Relaxed structures: P-3m1 SnSe2(0001) on P63/mmc BN(0001)

3 cells of SnSe2(0001) on 7 of BN(0001), with [1-100] along [5-4-10]; the film is strained by −0.3% and −0.3% in the plane and +0.9% along its normal. The learned potential PET-MAD placed the film on the substrate, for up to three pairs of terminations. DFT then relaxed up to 6 Å on each side of the interface, with the rest of the substrate held and the rest of the film rigid, and the same atoms of each slab alone.

The interface (42 B, 42 N, 24 Se and 12 Sn atoms), relaxed in r2SCAN+rVV10:
120
Lattice="-1.2511 6.5011 0 -5.0046 -4.3341 0 0 0 56" pbc="T T F"
B -4.988 -2.889 7.099
N -4.988 -1.444 7.099
N -2.486 -1.444 7.099
B -3.737 -0.722 7.099
B -1.234 -0.722 7.099
N -3.737 0.723 7.099
N -1.235 0.723 7.099
B -4.988 1.445 7.099
B -2.486 1.445 7.099
N -4.988 2.89 7.099
N -2.486 2.89 7.099
B -3.737 3.612 7.099
B -1.234 3.612 7.099
N -1.235 5.057 7.099
N -5.014 -2.898 10.422
B -5.014 -1.454 10.422
B -2.512 -1.454 10.422
N -3.763 -0.732 10.422
N -1.261 -0.731 10.422
B -3.763 0.713 10.422
B -1.261 0.713 10.422
N -5.014 1.436 10.422
N -2.512 1.436 10.422
B -5.014 2.88 10.422
B -2.512 2.88 10.422
N -3.763 3.603 10.422
N -1.261 3.603 10.422
B -1.261 5.047 10.422
B -5.005 -2.889 13.791
N -5.005 -1.445 13.791
N -2.502 -1.445 13.791
B -3.753 -0.722 13.791
B -1.251 -0.722 13.791
N -3.753 0.722 13.791
N -1.251 0.722 13.791
B -5.005 1.445 13.791
B -2.502 1.445 13.791
N -5.005 2.889 13.791
N -2.502 2.889 13.791
B -3.753 3.612 13.791
B -1.251 3.612 13.791
N -1.251 5.056 13.791
N -5.005 -2.889 17.026
B -5.005 -1.445 17.026
B -2.502 -1.445 17.026
N -3.753 -0.722 17.026
N -1.251 -0.722 17.026
B -3.753 0.722 17.026
B -1.251 0.722 17.026
N -5.005 1.445 17.026
N -2.502 1.445 17.026
B -5.005 2.889 17.026
B -2.502 2.889 17.026
N -3.753 3.612 17.026
N -1.251 3.612 17.026
B -1.251 5.056 17.026
B -5.008 -2.905 20.366
N -5.008 -1.461 20.366
N -2.506 -1.461 20.367
B -3.757 -0.738 20.366
B -1.255 -0.738 20.366
N -3.757 0.706 20.367
N -1.255 0.706 20.366
B -5.008 1.429 20.366
B -2.506 1.429 20.366
N -5.008 2.873 20.367
N -2.506 2.873 20.367
B -3.757 3.596 20.366
B -1.255 3.596 20.366
N -1.255 5.04 20.367
N -5.025 -2.922 23.648
B -5.025 -1.478 23.673
B -2.522 -1.477 23.688
N -3.773 -0.755 23.688
N -1.271 -0.755 23.68
B -3.773 0.69 23.685
B -1.271 0.69 23.663
N -5.025 1.412 23.686
N -2.522 1.412 23.674
B -5.025 2.857 23.675
B -2.522 2.857 23.683
N -3.774 3.579 23.694
N -1.271 3.579 23.683
B -1.271 5.024 23.684
Se -4.781 -2.741 27.092
Se -3.536 0.868 27.091
Se -2.282 4.478 27.09
Sn -5.201 -0.575 28.67
Sn -1.448 0.146 28.665
Sn -3.95 3.036 28.67
Se -3.115 -1.297 30.246
Se -5.621 1.592 30.247
Se -1.865 2.312 30.245
Se -4.789 -2.748 33.301
Se -3.538 0.864 33.301
Se -2.287 4.476 33.301
Sn -5.209 -0.58 34.882
Sn -1.455 0.142 34.882
Sn -3.958 3.032 34.882
Se -3.124 -1.3 36.464
Se -5.626 1.589 36.464
Se -1.873 2.312 36.464
Se -4.789 -2.748 39.574
Se -3.538 0.864 39.574
Se -2.287 4.476 39.574
Sn -5.209 -0.58 41.156
Sn -1.455 0.142 41.156
Sn -3.958 3.032 41.156
Se -3.124 -1.3 42.737
Se -5.626 1.589 42.737
Se -1.873 2.312 42.737
Se -4.809 -2.755 45.783
Se -3.558 0.857 45.783
Se -2.307 4.468 45.783
Sn -5.226 -0.587 47.358
Sn -1.472 0.135 47.358
Sn -3.975 3.024 47.358
Se -3.142 -1.306 48.929
Se -5.645 1.583 48.929
Se -1.891 2.306 48.929

The strained slab of P-3m1 SnSe2(0001) alone (24 Se and 12 Sn atoms), relaxed in r2SCAN+rVV10:
36
Lattice="-1.2511 6.5011 0 -5.0046 -4.3341 0 0 0 35.84" pbc="T T F"
Se -4.785 -2.747 7.012
Se -3.534 0.864 7.012
Se -2.283 4.476 7.012
Sn -5.2 -0.583 8.584
Sn -1.447 0.139 8.584
Sn -3.949 3.029 8.584
Se -3.117 -1.308 10.161
Se -5.619 1.581 10.161
Se -1.866 2.303 10.161
Se -4.793 -2.758 13.2
Se -3.542 0.854 13.2
Se -2.291 4.466 13.2
Sn -5.212 -0.59 14.781
Sn -1.459 0.133 14.781
Sn -3.961 3.022 14.781
Se -3.127 -1.31 16.363
Se -5.63 1.579 16.363
Se -1.876 2.302 16.363
Se -4.793 -2.758 19.473
Se -3.542 0.854 19.473
Se -2.291 4.466 19.473
Sn -5.212 -0.59 21.055
Sn -1.459 0.133 21.055
Sn -3.961 3.022 21.055
Se -3.127 -1.31 22.636
Se -5.63 1.579 22.636
Se -1.876 2.302 22.636
Se -4.813 -2.765 25.682
Se -3.562 0.847 25.682
Se -2.31 4.458 25.682
Sn -5.229 -0.597 27.257
Sn -1.476 0.125 27.257
Sn -3.978 3.014 27.257
Se -3.146 -1.316 28.828
Se -5.648 1.573 28.828
Se -1.895 2.296 28.828
